Relaxed structures: Pn-3m SiC2N4(110) on P-4m2 Ga2AsP(100) [zincblende (110)]

1 cell of SiC2N4(110) on 3 of Ga2AsP(100), with [001] along [011]; the film is strained by +2.6% and +2.1% in the plane and −3.2% along its normal. The learned potential PET-MAD placed the film on the substrate, for up to three pairs of terminations. DFT then relaxed up to 6 Å on each side of the interface, with the rest of the substrate held and the rest of the film rigid, and the same atoms of each slab alone.

The strained slab of Pn-3m SiC2N4(110) alone (16 C, 32 N and 8 Si atoms), relaxed in r2SCAN+rVV10:
56
Lattice="3.9122 5.5611 0 -7.8245 5.5611 0 0 0 28.8" pbc="T T F"
N -2.294 4.346 6.732
C -1.052 4.321 6.743
N 0.186 4.302 6.714
N -5.676 4.219 6.805
C -2.999 9.842 6.829
N -4.238 9.903 6.82
Si -3.964 4.034 7.39
Si 1.89 4.579 7.371
N 1.811 6.254 7.671
C 0.933 7.091 7.679
N 0.057 7.928 7.725
N 1.851 3.6 8.757
N -4.024 5.003 8.767
C 0.914 3.137 9.379
C -3.514 5.92 9.37
N -0.014 2.676 9.986
N -3.068 6.856 9.976
N -0.01 0.322 11.383
Si -0.609 1.918 11.374
N -2.296 2.033 11.372
N -0.792 7.488 11.382
C 0.412 7.53 11.382
Si -2.483 7.592 11.374
N -3.079 9.19 11.371
C -3.502 10.316 11.378
N -0.077 2.763 12.724
N -3.028 6.754 12.728
C 0.41 3.367 13.643
C -3.498 6.132 13.641
N 0.897 3.972 14.562
N -3.976 5.519 14.559
N -3.922 3.103 15.928
Si -4.521 4.698 15.918
N 3.12 4.708 15.927
N -6.208 4.814 15.917
Si 1.43 4.811 15.919
N 0.833 6.409 15.916
C 0.41 7.535 15.922
C -3.5 10.311 15.926
N 0.885 3.973 17.273
N -3.989 5.544 17.268
C -3.361 6.5 17.672
C 0.674 3.046 17.976
N -2.718 7.467 18.048
N 0.526 2.056 18.71
N -2.176 2.624 19.332
Si -0.931 1.584 19.374
C -3.412 2.671 19.496
Si -2.353 7.995 19.634
N -0.66 8.377 19.59
N -3.162 9.534 19.741
C -3.989 10.357 19.864
N 2.9 5.624 20.018
N -2.684 6.962 20.846
C -3.711 6.486 21.478
N -4.606 5.984 22.082
